Relaxed structures: Sc3RuGa2Al3

One point defect at a time was put into Sc3RuGa2Al3: Al vacancy; Ru interstitial; H interstitial. The perfect cell has 27 atoms. Its lattice was held, and the atoms relaxed.

Sc3RuGa2Al3 (P31m), relaxed in r2SCAN:
{"group": "P31m", "cell": {"a": 6.632, "c": 4.151}, "sites": [["Al", "3c", 0, 0.2353, 0.5002], ["Ga", "2b", "1/3", "2/3", 0.4998], ["Ru", "1a", 0, 0, 0.0006], ["Sc", "3c", 0, 0.581, 0.9997]]}

Sc3RuGa2Al3 (P31m), relaxed in PBEsol:
{"group": "P31m", "cell": {"a": 6.602, "c": 4.119}, "sites": [["Al", "3c", 0, 0.7636, 0.4997], ["Ga", "2b", "1/3", "2/3", 0.5002], ["Ru", "1a", 0, 0, 0.9993], ["Sc", "3c", 0, 0.4188, 0.0004]]}

A neutral Al vacancy in Sc3RuGa2Al3 (P31m), 27-atom cell, relaxed in r2SCAN:
26
Lattice="3.3162 -5.7438 -4.1509 -6.6323 0 -4.1509 3.3162 5.7438 -4.1509" pbc="T T T"
Al 0.779 -1.34 -10.393
Al -1.559 0 -10.381
Al 0.779 1.34 -10.393
Sc -1.385 -2.403 -8.303
Ru 0.019 0 -8.296
Sc 2.716 0 -8.278
Sc -1.385 2.403 -8.303
Ga 0.059 -3.913 -6.227
Ga -3.31 -1.917 -6.24
Ga 3.317 -1.914 -6.214
Al 0.769 -1.356 -6.204
Al -1.561 0 -6.213
Al 0.769 1.356 -6.204
Ga -3.31 1.917 -6.24
Ga 3.317 1.914 -6.214
Ga 0.059 3.913 -6.227
Sc -1.383 -2.435 -4.168
Ru -6.594 0 -4.167
Sc -3.926 0 -4.161
Sc 2.753 0 -4.164
Sc -1.383 2.435 -4.168
Sc 1.929 -3.335 -4.137
Ru 0.04 0 -4.142
Sc 1.929 3.335 -4.137
Al 0.749 -1.341 -2.081
Al 0.749 1.341 -2.081

A neutral Al vacancy in Sc3RuGa2Al3 (P31m), 27-atom cell, relaxed in PBEsol:
26
Lattice="3.3008 -5.7171 -4.1185 -6.6015 0 -4.1185 3.3008 5.7171 -4.1185" pbc="T T T"
Al 0.789 -1.338 -10.314
Al -1.555 0 -10.288
Al 0.789 1.338 -10.314
Sc -1.375 -2.394 -8.235
Ru 0.025 0 -8.229
Sc 2.715 0 -8.202
Sc -1.375 2.394 -8.235
Ga 0.088 -3.927 -6.184
Ga -3.303 -1.91 -6.194
Ga 3.3 -1.903 -6.158
Al 0.764 -1.36 -6.151
Al -1.565 0 -6.176
Al 0.764 1.36 -6.151
Ga -3.303 1.91 -6.194
Ga 3.3 1.903 -6.158
Ga 0.088 3.927 -6.184
Sc 1.92 -3.327 -4.099
Sc -1.373 -2.43 -4.147
Ru -6.578 0 -4.134
Sc -3.9 0 -4.147
Ru 0.009 0 -4.108
Sc 2.726 0 -4.126
Sc -1.373 2.43 -4.147
Sc 1.92 3.327 -4.099
Al 0.73 -1.34 -2.065
Al 0.73 1.34 -2.065

A neutral Ru interstitial in Sc3RuGa2Al3 (P31m), 27-atom cell, relaxed in r2SCAN:
28
Lattice="3.3162 -5.7438 -4.1509 -6.6323 0 -4.1509 3.3162 5.7438 -4.1509" pbc="T T T"
Al 0.771 -1.325 -10.379
Al -1.533 0.005 -10.379
Al 0.782 1.354 -10.332
Sc -1.431 -2.479 -8.554
Ru -3.299 -5.713 -8.296
Sc 2.778 -0.012 -8.279
Sc -1.399 2.399 -8.279
Ru -0.022 -0.037 -8.241
Ga 0.102 -4.027 -6.252
Ga -3.539 -1.925 -6.252
Ga 3.35 -1.941 -6.283
Ga -3.355 1.931 -6.283
Ru -1.184 -2.051 -6.212
Al 1.044 -1.184 -6.221
Al -1.548 0.312 -6.221
Al 0.809 1.401 -6.157
Ga 3.358 1.878 -6.184
Ga -0.052 3.847 -6.184
Sc 1.898 -3.376 -4.191
Ru -0.033 -0.057 -4.201
Sc -3.873 -0.044 -4.191
Sc 2.833 -0.007 -4.153
Sc -1.423 2.449 -4.153
Sc 1.932 3.346 -4.165
Sc -1.424 -2.467 -3.864
Al 0.754 1.306 -2.157
Al 0.722 -1.364 -2.062
Al -1.543 -0.057 -2.062

A neutral Ru interstitial in Sc3RuGa2Al3 (P31m), 27-atom cell, relaxed in PBEsol:
28
Lattice="3.3008 -5.7171 -4.1185 -6.6015 0 -4.1185 3.3008 5.7171 -4.1185" pbc="T T T"
Al 0.768 -1.323 -10.295
Al -1.529 0.003 -10.295
Al 0.785 1.359 -10.246
Sc -1.432 -2.48 -8.474
Ru -3.279 -5.68 -8.232
Ru -0.02 -0.035 -8.173
Sc 2.767 -0.01 -8.215
Sc -1.392 2.391 -8.215
Ga 0.1 -4.011 -6.214
Ru -1.171 -2.028 -6.153
Ga -3.524 -1.919 -6.214
Ga 3.349 -1.935 -6.239
Al 1.058 -1.184 -6.173
Al -1.554 0.325 -6.173
Ga -3.35 1.933 -6.239
Al 0.807 1.397 -6.101
Ga 3.344 1.865 -6.131
Ga -0.057 3.828 -6.131
Sc 1.88 -3.358 -4.167
Sc -3.848 -0.051 -4.167
Ru -0.038 -0.065 -4.168
Sc 2.822 -0.009 -4.118
Sc -1.419 2.44 -4.118
Sc 1.925 3.334 -4.137
Sc -1.423 -2.465 -3.828
Al 0.752 1.302 -2.148
Al 0.716 -1.365 -2.046
Al -1.54 -0.062 -2.046
